Relaxed structures: P-6m2 MoP(10-11) on Cmcm InPO4(001)

6 cells of MoP(10-11) on 4 of InPO4(001), with [2-1-1-3] along [310]; the film is strained by +4.9% and −1.7% in the plane and −0.6% along its normal. The learned potential PET-MAD placed the film on the substrate, for up to three pairs of terminations. DFT then relaxed up to 6 Å on each side of the interface, with the rest of the substrate held and the rest of the film rigid, and the same atoms of each slab alone.

The interface (24 In, 36 Mo, 96 O and 60 P atoms), relaxed in r2SCAN+rVV10:
216
Lattice="1.1544 8.8514 0 -9.5663 0 0 0 0 46.08" pbc="T T F"
O -6.561 1.025 6.74
O -1.778 1.025 6.74
O -8.407 6.479 6.772
O -3.624 6.479 6.772
In -3.945 8.495 6.982
In 0.838 8.495 6.982
P -7.197 1.517 8.103
P -2.413 1.517 8.103
O -7.455 2.999 8.101
O -2.672 2.999 8.101
O -5.431 5.176 8.071
O -0.648 5.176 8.071
O -8.552 0.695 8.184
O -3.768 0.695 8.184
P -4.228 6.065 8.202
P 0.555 6.065 8.202
O -4.652 7.515 8.699
O 0.131 7.515 8.699
O -8.003 5.602 9.215
O -3.22 5.602 9.215
O -6.36 1.171 9.318
O -1.577 1.171 9.318
In -6.571 4.239 9.665
In -1.788 4.239 9.665
In -3.681 8.835 10.098
In 1.102 8.835 10.098
O -4.877 3.297 10.336
O -0.094 3.297 10.336
O -6.724 7.788 10.402
O -1.941 7.788 10.402
P -9.02 2.881 11.646
P -4.236 2.881 11.646
O -7.556 3.411 11.6
O -2.773 3.411 11.6
O -6.063 5.688 11.593
O -1.28 5.688 11.593
O -9.002 1.304 11.663
O -4.219 1.304 11.663
P -6.083 7.236 11.658
P -1.3 7.236 11.658
O -4.603 7.783 11.706
O 0.18 7.783 11.706
O -4.902 3.288 12.945
O -0.119 3.288 12.945
O -6.717 7.714 12.945
O -1.933 7.714 12.945
In -4.783 0 13.351
In 0 0 13.351
In -6.598 4.426 13.351
In -1.814 4.426 13.351
O -6.479 1.137 13.756
O -1.695 1.137 13.756
O -8.293 5.563 13.756
O -3.51 5.563 13.756
O -8.596 1.025 15.046
O -3.813 1.025 15.046
P -7.132 1.576 15.046
P -2.349 1.576 15.046
O -7.178 3.139 15.046
O -2.395 3.139 15.046
O -5.627 5.451 15.046
O -0.844 5.451 15.046
P -4.163 6.001 15.046
P 0.62 6.001 15.046
O -4.209 7.565 15.046
O 0.574 7.565 15.046
O -6.479 1.137 16.337
O -1.695 1.137 16.337
O -8.293 5.563 16.337
O -3.51 5.563 16.337
In -4.783 0 16.742
In 0 0 16.742
In -6.598 4.426 16.742
In -1.814 4.426 16.742
O -4.902 3.288 17.148
O -0.119 3.288 17.148
O -6.717 7.714 17.148
O -1.933 7.714 17.148
O -8.986 1.287 18.438
O -4.203 1.287 18.438
P -9.032 2.85 18.438
P -4.249 2.85 18.438
O -7.568 3.401 18.438
O -2.785 3.401 18.438
O -6.017 5.712 18.438
O -1.234 5.712 18.438
P -6.063 7.276 18.438
P -1.28 7.276 18.438
O -4.599 7.826 18.438
O 0.184 7.826 18.438
O -4.902 3.288 19.728
O -0.119 3.288 19.728
O -6.717 7.714 19.728
O -1.933 7.714 19.728
In -4.783 0 20.134
In 0 0 20.134
In -6.598 4.426 20.134
In -1.814 4.426 20.134
O -6.479 1.137 20.539
O -1.695 1.137 20.539
O -8.293 5.563 20.539
O -3.51 5.563 20.539
O -3.802 0.989 21.847
P -7.152 1.536 21.84
P -2.35 1.558 21.828
O -7.234 3.119 21.795
O -2.435 3.127 21.787
O -5.636 5.462 21.825
O -0.843 5.465 21.799
P -4.162 6.012 21.828
P 0.622 6.039 21.825
O -4.195 7.571 21.838
O -8.599 0.963 21.891
O 0.57 7.593 21.871
O -6.434 1.162 23.116
O -1.686 1.193 23.137
O -3.503 5.539 23.108
O -8.298 5.591 23.127
In -6.659 4.378 23.428
In -1.818 4.381 23.394
In -4.741 0.014 23.585
In -0.13 0.012 23.806
O -4.987 3.323 23.968
O -0.166 3.305 24.013
O -1.854 7.844 24.119
O -6.748 7.955 24.209
O -4.396 7.509 24.938
O -1.204 5.63 25.01
O -2.848 3.284 25.119
O -6.134 5.739 25.122
P -4.345 2.761 25.207
O -7.55 3.36 25.17
P -5.851 7.289 25.202
O -4.322 1.258 25.275
P -9.037 2.874 25.283
P -1.228 7.181 25.319
O 0.205 7.704 25.446
O -9.147 1.373 25.468
O -4.946 3.343 26.528
O -0.006 3.639 26.56
In -2.053 4.483 26.569
In -6.874 4.71 26.721
O -1.992 7.23 26.672
O -6.128 7.658 26.7
Mo -5.324 7.635 28.543
Mo -5.678 3.12 28.624
Mo -8.858 4.593 28.604
Mo -2.206 6.211 28.593
Mo -9.428 0.217 28.686
P -5.128 0.778 28.781
Mo -2.843 1.716 28.77
P -8.072 2.276 28.847
P -4.539 5.382 28.812
P -7.724 6.735 28.893
P -0.984 8.339 28.948
P -1.63 3.826 29.023
Mo -6.967 1.013 30.627
Mo -3.458 4.036 30.634
Mo -6.422 5.434 30.596
Mo -0.394 2.473 30.651
Mo 0.124 6.91 30.651
Mo -2.874 8.422 30.672
P -9.354 0.143 31.019
P -5.785 3.12 31.002
P -8.782 4.567 31.001
P -2.216 6.115 31.018
P -5.218 7.539 30.995
P -2.794 1.667 31.067
Mo -1.584 0.391 32.727
Mo -4.591 1.891 32.726
Mo -7.567 3.343 32.715
Mo -1.007 4.817 32.721
Mo -4.012 6.307 32.731
Mo -6.987 7.773 32.72
P -6.359 5.452 33.045
P -6.94 1.024 33.07
P -0.364 2.499 33.074
P -3.363 3.992 33.078
P 0.209 6.917 33.073
P -2.793 8.411 33.085
Mo -8.716 1.265 34.799
Mo -2.146 2.74 34.799
Mo -5.142 4.215 34.799
Mo -8.139 5.69 34.799
Mo -1.569 7.166 34.799
Mo -4.565 8.641 34.799
P -1.52 0.422 35.165
P -4.516 1.898 35.165
P -7.512 3.373 35.165
P -0.942 4.848 35.165
P -3.939 6.323 35.165
P -6.935 7.799 35.165
Mo -3.311 0.638 36.876
Mo -6.308 2.114 36.876
Mo 0.262 3.589 36.876
Mo -2.734 5.064 36.876
Mo -5.73 6.54 36.876
Mo 0.839 8.015 36.876
P -8.69 1.252 37.245
P -2.12 2.728 37.245
P -5.117 4.203 37.245
P -8.113 5.678 37.245
P -1.543 7.153 37.245
P -4.539 8.628 37.245
Mo -0.921 1.448 38.852
Mo -3.917 2.923 38.852
Mo -6.914 4.398 38.852
Mo -0.344 5.873 38.852
Mo -3.34 7.348 38.852
Mo -6.336 8.824 38.852
P -3.236 0.608 39.358
P -6.233 2.083 39.358
P 0.337 3.558 39.358
P -2.659 5.034 39.358
P -5.655 6.509 39.358
P 0.915 7.984 39.358

The strained slab of P-6m2 MoP(10-11) alone (36 Mo and 36 P atoms), relaxed in r2SCAN+rVV10:
72
Lattice="1.1544 8.8514 0 -9.5663 0 0 0 0 24" pbc="T T F"
Mo -9.403 0.211 6.666
P -5.145 0.87 6.72
Mo -2.833 1.686 6.666
P -8.142 2.345 6.72
Mo -5.83 3.161 6.666
P -1.572 3.82 6.72
Mo -8.826 4.636 6.666
P -4.569 5.296 6.72
Mo -2.256 6.111 6.666
P -7.565 6.771 6.72
Mo -5.253 7.587 6.666
P -0.995 8.246 6.72
Mo -7.017 1.011 8.607
Mo -0.447 2.486 8.607
Mo -3.443 3.961 8.607
Mo -6.439 5.436 8.607
Mo 0.13 6.912 8.607
Mo -2.866 8.387 8.607
P -9.367 0.17 8.973
P -2.797 1.645 8.973
P -5.793 3.121 8.973
P -8.79 4.596 8.973
P -2.22 6.071 8.973
P -5.216 7.546 8.973
Mo -1.617 0.365 10.676
Mo -4.614 1.841 10.676
Mo -7.61 3.316 10.676
Mo -1.04 4.791 10.676
Mo -4.036 6.266 10.676
Mo -7.033 7.741 10.676
P -6.969 0.992 11.024
P -0.399 2.467 11.024
P -3.395 3.943 11.024
P -6.391 5.418 11.024
P 0.179 6.893 11.024
P -2.818 8.368 11.024
Mo -8.752 1.223 12.752
Mo -2.182 2.698 12.752
Mo -5.178 4.173 12.752
Mo -8.175 5.648 12.752
Mo -1.605 7.123 12.752
Mo -4.601 8.599 12.752
P -1.556 0.38 13.117
P -4.552 1.856 13.117
P -7.548 3.331 13.117
P -0.979 4.806 13.117
P -3.975 6.281 13.117
P -6.971 7.756 13.117
Mo -3.348 0.596 14.828
Mo -6.344 2.072 14.828
Mo 0.226 3.547 14.828
Mo -2.77 5.022 14.828
Mo -5.767 6.497 14.828
Mo 0.803 7.973 14.828
P -8.726 1.21 15.198
P -2.156 2.685 15.198
P -5.153 4.161 15.198
P -8.149 5.636 15.198
P -1.579 7.111 15.198
P -4.575 8.586 15.198
Mo -0.957 1.405 16.804
Mo -3.953 2.881 16.804
Mo -6.95 4.356 16.804
Mo -0.38 5.831 16.804
Mo -3.376 7.306 16.804
Mo -6.372 8.781 16.804
P -3.272 0.566 17.31
P -6.269 2.041 17.31
P 0.301 3.516 17.31
P -2.695 4.992 17.31
P -5.691 6.467 17.31
P 0.878 7.942 17.31
